Relaxed structures: amorphous Ti42Zr32Ca26

A learned potential made each cell by melting and quenching, and DFT then relaxed it at 0 K.

A cell of the glass, with its volume free (26 Ca, 42 Ti and 32 Zr atoms), relaxed in r2SCAN:
100
Lattice="13.6187 0 0 0 13.6187 0 0 0 13.6187" pbc="T T T"
Ca 4.569 12.94 0.159
Ti 12.592 3.961 0.464
Ca 6.652 7.635 0.489
Ti 10.742 10.872 0.604
Ca 9.418 4.7 0.789
Ca 3.213 9.445 0.824
Ca 8.188 1.379 1.001
Zr 9.973 8.105 1.242
Ca 1.484 5.92 1.254
Ca 5.569 4.276 1.502
Ca 7.498 11.047 1.503
Ti 12.314 13.421 1.556
Ti 13.604 1.866 1.705
Zr 12.889 8.832 1.711
Ca 1.721 12.856 2.092
Ti 12.062 6.067 2.277
Ti 9.945 12.895 2.549
Ti 11.071 2.212 2.661
Ti 12.224 11.313 3.024
Ca 5.635 0.919 3.404
Ca 2.473 3.29 3.47
Ti 9.814 10.379 3.54
Ti 13.046 3.814 3.736
Ca 3.979 6.878 3.991
Ti 11.154 7.988 3.969
Ca 5.046 10.679 4.055
Ti 12.986 0.66 4.214
Zr 10.328 4.892 4.205
Ca 7.874 7.728 4.174
Ca 1.325 10.072 4.167
Zr 0.163 6.943 4.292
Zr 7.859 12.443 4.716
Ti 9.109 1.519 5.013
Ca 7.08 4.275 4.993
Zr 10.756 12.678 5.344
Ti 11.466 2.599 5.56
Ti 11.972 9.97 5.58
Ca 2.882 13.611 5.566
Ti 12.411 5.118 6.175
Zr 1.609 5.676 6.2
Ti 9.285 10.168 6.224
Zr 0.598 2.631 6.369
Ca 4.101 3.369 6.424
Zr 6.742 1.062 6.605
Zr 10.452 7.386 6.6
Zr 0.088 12.239 6.595
Ca 2.958 9.13 6.922
Ti 9.579 3.887 6.991
Zr 13.388 8.002 7.243
Zr 5.512 12.197 7.301
Ca 6.594 9.111 7.4
Ti 12.027 0.577 7.519
Ti 8.523 12.39 7.475
Ti 9.466 1.339 8.103
Zr 8.235 6.156 8.139
Zr 11.401 11.285 8.167
Zr 7.023 3.212 8.428
Ca 4.824 6.223 8.417
Ti 0.247 5.313 8.531
Ti 0.986 0.992 8.577
Zr 4.122 0.881 8.656
Zr 12.181 3.117 8.681
Zr 2.499 11.912 8.685
Ti 11.029 5.713 8.914
Zr 9.932 8.858 9.281
Ti 7.266 0.178 9.373
Zr 1.736 7.495 9.574
Ca 2.714 3.717 9.693
Ti 9.431 3.723 9.679
Zr 0.154 10.025 9.657
Ti 7.757 10.851 9.798
Ti 9.74 12.773 10.027
Ti 12.432 7.634 10.127
Ti 13.454 12.772 10.123
Zr 4.135 9.371 10.264
Zr 4.917 12.219 10.349
Ti 11.551 1.112 10.499
Zr 7.255 8.024 10.685
Ti 2.265 0.34 10.884
Ti 9.077 1.486 11.295
Ti 11.569 11.089 11.306
Zr 0.217 2.522 11.436
Ti 11.385 4.065 11.431
Zr 0.272 5.57 11.442
Ca 7.162 4.77 11.504
Zr 9.957 6.655 11.477
Ca 5.577 1.868 11.61
Zr 2.087 11.316 11.669
Ti 9.042 9.902 12.037
Ca 3.836 6.404 12.114
Zr 6.127 10.321 12.185
Zr 7.909 12.591 12.191
Zr 0.823 8.516 12.264
Ti 11.511 8.841 12.535
Ti 13.603 0.108 12.833
Ti 10.652 13.233 12.873
Ti 11.34 1.942 13.259
Ca 2.603 2.643 13.514
Ti 12.22 6.601 13.471
Ti 13.431 11.088 13.519

A cell of the glass, with its volume free (26 Ca, 42 Ti and 32 Zr atoms), relaxed in r2SCAN:
100
Lattice="13.6013 0 0 0 13.6013 0 0 0 13.6013" pbc="T T T"
Ca 6.903 5.628 0.043
Ca 10.684 6.167 0.279
Ca 6.294 1.87 0.873
Zr 13.451 7.928 0.914
Ca 8.931 9.235 0.99
Ca 11.966 10.882 1.05
Ti 2.05 3.455 1.168
Ca 1.196 13.104 1.397
Zr 2.429 6.473 1.619
Ca 5.232 8.218 1.82
Ca 4.696 11.823 1.777
Ti 13.204 2.318 1.883
Ca 9.916 3.094 1.863
Ca 8.325 12.734 1.877
Zr 13.25 5.155 1.998
Zr 1.83 9.683 2.425
Zr 11.503 0.138 3.197
Ca 4.969 4.619 3.23
Ca 8.529 6.394 3.419
Ca 3.685 1.217 3.487
Zr 11.508 8.518 3.461
Ti 0.534 7.333 3.841
Zr 1.402 3.84 3.952
Zr 7.564 9.841 3.978
Ti 10.163 11.143 3.992
Zr 13.147 11.075 3.987
Ti 2.19 11.881 4.292
Ti 0.546 0.937 4.352
Zr 11.938 2.787 4.442
Zr 11.661 5.779 4.604
Zr 4.408 9.995 4.586
Ca 7.892 2.991 4.678
Ti 6.476 12.387 4.824
Zr 3.243 7.009 4.851
Ti 6.207 7.683 5.06
Zr 9.174 0.076 5.419
Ti 1.439 9.495 5.418
Ti 9.674 8.592 5.858
Zr 12.034 0.072 6.142
Ti 0.654 5.645 6.057
Ti 4.194 12.491 6.193
Zr 5.313 1.483 6.256
Zr 3.266 4.291 6.376
Zr 12.513 8.12 6.41
Ti 11.576 10.926 6.38
Ti 8.697 11.051 6.412
Ti 0.037 2.95 6.534
Zr 5.99 5.351 6.656
Ti 9.142 5.621 6.683
Ti 6.136 10.301 6.748
Ti 0.749 11.947 6.669
Zr 2.354 1.106 6.862
Ti 4.609 8.047 7.083
Zr 10.497 2.611 7.2
Ti 11.892 5.074 7.407
Ti 1.87 7.712 7.519
Ti 7.598 7.796 7.533
Ti 3.024 10.485 7.49
Ti 6.949 12.903 7.466
Ti 9.937 12.62 8.121
Ti 13.369 0.874 8.362
Ca 7.604 2.38 8.443
Ti 1.179 4.395 8.432
Ti 10.442 7.277 8.417
Ti 10.748 9.799 8.399
Ti 4.509 0.144 8.631
Zr 4.216 2.988 8.704
Zr 0.269 9.822 8.725
Ti 13.282 6.808 8.866
Zr 7.938 10.256 9.091
Ti 12.391 12.118 9.076
Ti 1.848 12.597 9.065
Zr 3.518 5.984 9.177
Ti 10.099 4.782 9.283
Ti 5.002 11.356 9.289
Ti 12.509 3.241 9.552
Zr 5.685 8.543 9.641
Ti 1.793 1.907 9.716
Zr 10.771 1.008 9.851
Ca 6.771 5.409 9.853
Zr 2.991 9.154 10.059
Ti 13.289 0.684 10.948
Ti 1.304 7.194 10.89
Ti 1.311 4.339 10.977
Ti 12.39 5.591 11.039
Ca 7.265 13.551 10.994
Ca 8.816 7.743 11.133
Ca 12.159 8.697 11.369
Ca 10.133 11.484 11.354
Ca 9.232 3.278 11.853
Ca 0.75 11.359 11.895
Ca 3.772 13.302 11.875
Ca 4.222 3.487 12.045
Zr 3.926 6.787 12.048
Ca 5.943 10.151 12.354
Zr 12.569 3.406 12.557
Zr 1.36 1.878 12.695
Ti 1.037 5.634 13.086
Zr 2.434 8.837 13.198
Ca 11.245 0.507 13.348

A cell of the glass, with its volume free (26 Ca, 42 Ti and 32 Zr atoms), relaxed in r2SCAN:
100
Lattice="13.636 0 0 0 13.636 0 0 0 13.636" pbc="T T T"
Ca 0.778 5.035 0.023
Ca 3.37 7.75 0.123
Zr 7.781 0.539 0.409
Ti 9.43 3.137 0.508
Zr 10.784 6.528 0.633
Ca 13.513 8.608 0.8
Ca 2.892 11.395 0.818
Zr 12.281 11.819 0.792
Ca 7.166 6.676 1.191
Ca 4.105 1.544 1.302
Ti 10.596 9.754 1.441
Ti 11.754 3.759 1.527
Zr 5.856 12.125 1.811
Ti 7.97 10.037 1.902
Ti 7.054 3.093 1.963
Zr 11.703 0.759 2.056
Ca 4.403 5.12 2.359
Ti 9.586 12.4 2.534
Ti 9.156 1.786 2.736
Ti 9.286 4.903 2.651
Zr 5.273 9.16 2.673
Zr 0.593 13.179 2.913
Ti 9.622 7.702 3.036
Zr 12.08 5.993 3.216
Ca 0.825 2.955 3.312
Ti 6.796 0.804 3.626
Ca 1.624 6.573 3.736
Ti 12.082 11.672 3.669
Ti 12.019 8.912 3.984
Ca 1.662 9.987 3.962
Ti 9.61 10.134 4.145
Ti 7.419 11.741 4.192
Ti 10.769 3.346 4.274
Ca 3.458 13.426 4.335
Ti 7.991 3.23 4.621
Zr 7.366 8.666 4.73
Zr 7.002 5.795 4.767
Zr 12.101 0.73 4.925
Ca 4.717 2.995 5.024
Zr 9.144 0.311 5.165
Ti 10.029 6.037 5.203
Zr 4.968 10.695 5.184
Zr 4.682 7.628 5.566
Ti 12.746 7.181 5.843
Zr 0.176 12.239 5.921
Zr 12.506 4.547 5.989
Ti 10.517 11.622 6.067
Ti 9.913 8.532 6.497
Zr 6.323 13.261 6.478
Ti 12.4 9.75 6.634
Ca 1.014 1.796 6.691
Ca 2.435 5.351 6.997
Ti 7.416 2.152 7.063
Zr 7.88 10.6 7.054
Zr 10.425 2.61 7.163
Ti 8.665 4.93 7.283
Ti 7.238 7.356 7.405
Ca 1.841 8.947 7.358
Zr 5.923 4.815 7.58
Ti 5.224 9.512 7.687
Ti 11.171 6.477 7.831
Ti 11.826 13.435 7.773
Ca 3.11 12.226 7.956
Zr 8.977 13.438 8.214
Ca 4.371 1.936 8.489
Ti 10.455 10.833 8.591
Ti 13.314 11.349 8.651
Ti 4.932 7.174 9.08
Ti 6.538 12.026 9.248
Ti 8.016 3.178 9.295
Ca 13.508 4.505 9.371
Zr 12.242 8.782 9.351
Zr 9.397 7.889 9.641
Ti 6.819 9.138 9.551
Zr 10.337 4.607 9.755
Ti 7.374 5.806 9.908
Ca 0.546 0.833 9.957
Zr 10.825 1.568 10.005
Ti 6.957 0.878 10.06
Ti 11.617 12.531 10.507
Ca 3.493 4.668 10.694
Ca 1.463 7.637 10.679
Ti 8.596 10.602 10.741
Ca 4.108 10.09 10.769
Ti 9.018 13.147 11.183
Zr 11.653 6.744 11.497
Ca 4.027 0.126 11.642
Ca 0.708 11.132 11.649
Zr 6 7.369 11.716
Ti 8.764 2.41 11.813
Zr 11.205 9.982 12.007
Ti 6.709 12.181 12.064
Zr 11.589 3.639 12.278
Ti 9.072 5.352 12.282
Ca 6.136 3.722 12.456
Zr 8.832 8.408 12.683
Zr 10.729 0.609 13.001
Zr 6.108 9.712 13.437
Ti 9.139 11.473 13.406
Ca 0.499 1.156 13.464

A cell of the glass, with its volume free (26 Ca, 42 Ti and 32 Zr atoms), relaxed in r2SCAN:
100
Lattice="13.6317 0 0 0 13.6317 0 0 0 13.6317" pbc="T T T"
Ca 4.842 12.561 0.023
Zr 9.205 12.54 0.131
Ca 6.847 9.541 0.19
Zr 9.562 1.92 0.537
Zr 13.085 8.461 0.484
Ca 3.689 2.379 0.797
Zr 6.953 3.631 0.902
Ca 2.264 6.574 1.023
Ti 10.514 7.027 0.98
Zr 12.044 0.347 1.312
Ti 0.595 3.772 1.461
Ca 1.429 12.343 1.601
Ti 12.272 11.034 1.724
Ti 11.588 3.633 1.888
Zr 7.179 0.608 1.962
Ti 9.067 5.083 2.237
Ti 12.729 6.105 2.25
Ca 5.447 6.157 2.321
Ca 3.829 9.638 2.964
Ti 11.582 8.459 3.147
Ti 10.134 10.862 3.064
Ti 9.518 0.034 3.179
Ca 8.291 8.042 3.305
Zr 0.605 9.487 3.311
Zr 0.599 1.503 3.417
Ti 8.706 2.75 3.424
Zr 2.727 4.324 3.482
Ca 4.126 13.456 3.698
Ti 12.185 12.92 3.84
Zr 5.633 2.88 3.873
Ca 7.095 11.362 3.886
Ti 13.453 4.239 4.169
Ti 10.891 5.655 4.246
Zr 1.299 6.789 4.2
Zr 11.445 2.112 4.396
Zr 7.339 5.236 4.808
Ti 7.413 0.879 4.864
Ti 12.299 10.564 5.02
Zr 1.155 12.223 4.968
Ti 2.818 2.243 5.199
Ti 9.93 11.978 5.37
Ti 10.223 9.116 5.617
Ca 4.581 7.388 5.65
Ti 12.536 7.626 5.659
Ti 9.578 3.735 5.976
Ti 4.423 4.219 5.988
Ti 9.757 0.936 6.323
Ti 1.586 4.813 6.31
Zr 1.556 9.148 6.262
Ti 0.239 2.253 6.354
Ti 4.971 1.428 6.465
Ti 6.964 3.11 6.527
Zr 9.475 6.396 6.594
Ca 4.194 11.267 6.657
Zr 12.41 13.203 6.759
Ti 2.359 0.377 7.023
Zr 12.202 5.085 6.983
Ca 7.566 9.2 7.201
Ca 7.389 12.852 7.608
Ti 12.869 9.846 7.697
Ti 11.467 2.335 7.835
Ti 2.684 2.845 7.793
Ti 10.464 10.984 7.844
Ti 1.142 11.975 7.787
Ti 0.09 7.402 8.237
Zr 10.851 7.899 8.414
Ca 6.643 5.569 8.503
Ti 0.299 3.865 8.687
Ca 3.075 6.056 8.7
Zr 8.635 2.133 8.783
Zr 0.208 1.064 9.026
Ti 10.388 13.55 9.005
Zr 9.762 4.884 9.44
Zr 1.399 9.913 9.47
Ca 5.243 2.248 9.787
Ca 4.75 9.123 9.814
Ti 12.773 12.021 9.755
Ca 3.509 12.766 9.945
Ti 12.249 5.608 10.118
Ti 12.559 9.052 10.354
Zr 11.515 2.672 10.626
Ca 8.412 8.042 10.688
Zr 10.368 11.014 10.727
Ca 7.274 11.956 10.837
Ca 1.243 7.166 11.324
Ti 9.256 0.994 11.363
Ca 1.794 3.535 11.41
Zr 7.808 3.726 11.56
Ti 11.193 7.318 11.991
Ti 11.546 13.444 12.042
Ca 5.018 5.799 12.137
Ca 1.059 0.206 12.228
Zr 12.981 10.955 12.443
Zr 6.945 1.182 12.739
Zr 10.351 4.59 12.831
Ca 2.664 9.894 12.862
Zr 13.023 5.223 13.029
Ti 12.512 2.406 13.246
Zr 8.064 6.256 13.52
Zr 10.345 9.729 13.551

A cell of the glass, with its volume free (26 Ca, 42 Ti and 32 Zr atoms), relaxed in r2SCAN:
100
Lattice="13.6831 0 0 0 13.6831 0 0 0 13.6831" pbc="T T T"
Ti 8.947 8.715 0.02
Zr 6.258 8.882 0.01
Zr 3.184 1.703 0.245
Ca 0.936 6.218 0.212
Ti 0.554 0.231 0.322
Ca 11.104 1.387 0.298
Ti 3.852 10.627 0.292
Ca 12.314 8.913 0.492
Zr 9.997 11.381 0.744
Ca 10.557 5.415 0.832
Ti 6.349 11.798 1.146
Ti 0.59 11.459 1.29
Ca 4.3 4.716 1.474
Ti 5.522 0.632 1.63
Ti 2.042 9.032 1.552
Ti 3.066 12.824 1.732
Ca 0.46 3.118 1.757
Ca 7.942 2.852 2.335
Ti 7.867 10.098 2.308
Ti 11.934 12.82 2.421
Ti 4.839 9.454 2.538
Zr 8.511 13.176 2.689
Ca 7.105 6.944 2.753
Zr 10.072 8.511 2.866
Ti 0.817 0.004 3.086
Zr 3.349 1.729 3.329
Ca 13.034 6.89 3.466
Ti 12.835 10.411 3.527
Ti 2.348 10.593 3.464
Ti 5.017 11.894 3.496
Ti 10.108 11.088 3.866
Ca 3.092 7.13 4.005
Ca 11.689 2.174 4.165
Zr 6.064 0.582 4.914
Ca 5.627 4.076 4.914
Ca 1.454 4.252 4.942
Ca 9.779 5.464 4.897
Zr 7.226 10.998 4.885
Ti 3.191 12.996 4.857
Ti 0.739 11.902 5.182
Ti 11.911 12.691 5.177
Zr 9.323 0.086 5.351
Ti 11.527 9.226 5.498
Ti 0.743 9.107 5.641
Zr 4.085 10.03 5.582
Zr 1.094 1.121 5.747
Zr 8.956 8.62 5.686
Zr 3.632 2.043 6.428
Ca 5.876 7.227 6.582
Ti 9.927 11.259 6.817
Ti 5.296 12.125 6.883
Ca 8.26 2.691 7.091
Ca 12.598 6.51 7.095
Ti 12.767 10.907 7.208
Ti 7.671 12.938 7.198
Ti 1.933 10.741 7.429
Zr 7.247 9.958 7.75
Ti 2.858 13.235 7.673
Zr 13.209 13.55 7.723
Zr 2.679 7.974 7.756
Ca 12.1 3.009 7.905
Ti 5.539 0.852 8.103
Ca 2.034 4.86 8.292
Zr 10.186 0.055 8.425
Zr 10.733 9.026 8.467
Ti 0.192 8.953 8.569
Ca 8.702 6.306 8.693
Ti 4.397 10.197 8.682
Zr 1.703 1.689 8.942
Ca 5.568 4.117 8.947
Ti 8.986 11.091 9.551
Ti 11.656 11.582 9.784
Ti 0.789 11.946 9.802
Zr 6.372 12.291 9.868
Zr 4.63 7.583 10.022
Ti 3.521 12.395 10.194
Ti 2.44 9.542 10.27
Zr 7.221 1.373 10.367
Zr 12.552 0.569 10.528
Ti 4.331 1.409 10.459
Zr 1.421 7.16 10.699
Zr 7.406 8.856 10.745
Ca 11.727 6.567 10.976
Ti 13.238 9.575 10.964
Ca 9.737 3.138 11.096
Zr 9.742 13.175 11.328
Ti 4.903 10.256 11.447
Ti 1.842 0.645 11.473
Ca 3.299 4.301 11.639
Zr 10.295 9.677 11.565
Ca 13.63 3.423 11.669
Ca 7.037 5.749 12.346
Ti 7.722 11.09 12.418
Ti 1.945 12.027 12.531
Zr 12.65 11.972 12.492
Zr 4.961 13.159 12.617
Ti 1.47 9.362 12.778
Zr 5.907 2.405 12.944
Zr 3.728 7.801 13.033
Zr 7.891 0.232 13.423

A cell of the glass, with its volume free (26 Ca, 42 Ti and 32 Zr atoms), relaxed in r2SCAN:
100
Lattice="13.6047 0 0 0 13.6047 0 0 0 13.6047" pbc="T T T"
Zr 4.061 3.283 0.349
Ca 6.289 8.398 0.582
Zr 5.803 0.159 0.84
Ti 3.437 6.25 0.807
Ti 1.378 7.944 0.759
Zr 0.234 0.171 1.033
Zr 12.707 6.535 1.23
Zr 10.053 0.261 1.403
Ti 12.717 9.726 1.628
Ti 12.956 3.684 1.745
Ti 3.321 9.588 1.732
Zr 7.768 11.626 1.668
Ti 1.791 2.636 1.845
Ca 6.519 5.094 2.076
Ti 3.192 12.455 2.2
Ti 10.234 10.992 2.451
Zr 7.419 1.743 2.634
Ti 1.265 5.416 2.602
Ca 9.956 3.581 2.729
Ca 9.692 7.931 2.804
Ti 5.404 10.944 2.805
Ti 12.245 12.295 2.938
Zr 4.229 1.45 2.96
Ti 12.315 1.322 3.223
Ti 3.707 4.423 3.207
Ti 1.239 11.068 3.226
Ti 3.451 7.161 3.366
Ti 1.262 0.438 3.715
Zr 0.901 8.243 3.744
Ca 6.297 8.001 4.234
Ti 12.243 9.771 4.208
Zr 9.632 13.49 4.186
Zr 6.276 13.175 4.268
Ti 0.631 3.15 4.449
Ca 12.192 5.82 4.414
Ti 7.945 10.678 4.397
Zr 3.553 9.824 4.798
Zr 5.934 2.978 4.918
Ti 1.769 5.809 5.181
Zr 3.104 12.767 5.303
Ti 3.123 2.762 5.412
Ti 10.645 11.297 5.368
Ca 8.377 5.162 5.666
Zr 12.884 13.199 5.719
Zr 4.516 5.413 5.783
Ca 11.356 2.654 5.955
Ti 0.908 10.846 6.041
Zr 7.962 1.452 6.107
Ca 9.595 8.548 6.503
Ti 8.261 12.137 6.478
Ti 5.085 0.832 6.591
Zr 13.098 8.169 6.604
Zr 5.559 11.313 6.618
Ti 1.459 1.298 6.827
Zr 2.794 7.861 6.89
Ti 1.352 4.177 7.239
Zr 10.362 13.518 7.51
Ca 5.99 7.925 7.745
Zr 12.059 10.88 7.774
Ca 11.541 5.476 7.975
Ti 3.467 2.662 8.147
Ti 3.24 10.528 8.084
Ti 3.461 13.315 8.237
Ca 6.39 3.881 8.302
Ti 3.471 5.568 8.412
Ti 0.887 9.494 8.437
Ti 0.805 12.333 8.633
Ti 0.968 6.692 8.938
Ca 6.847 13.432 9.008
Ca 12.969 2.269 9.093
Ca 9.364 10.624 9.387
Ca 9.426 2.531 9.626
Zr 12.154 8.374 9.705
Ti 1.937 0.908 9.85
Ti 3.3 8.061 9.831
Ca 8.755 6.694 10.134
Zr 11.661 13.145 10.122
Zr 2.032 4.152 10.223
Ca 5.915 10.071 10.536
Zr 2.877 11.71 10.716
Ti 12.588 10.867 10.837
Ca 4.76 1.672 11.003
Ti 1.215 9.333 10.979
Ca 12.547 5.216 11.353
Ca 5.12 5.725 11.508
Ti 0.526 13.118 11.73
Ti 1.811 6.739 11.761
Ca 8.474 12.942 12.179
Zr 1.363 2.318 12.417
Zr 12.763 8.421 12.634
Ti 3.256 8.892 12.656
Ca 11.609 2.088 12.769
Ca 9.643 9.487 12.887
Ca 7.684 2.851 12.966
Zr 11.765 12.064 13.331
Zr 2.955 0.292 13.388
Ca 9.803 5.74 13.472
Ti 1.198 4.744 13.574
Zr 1.271 11.015 13.603
Zr 4.953 11.318 13.561
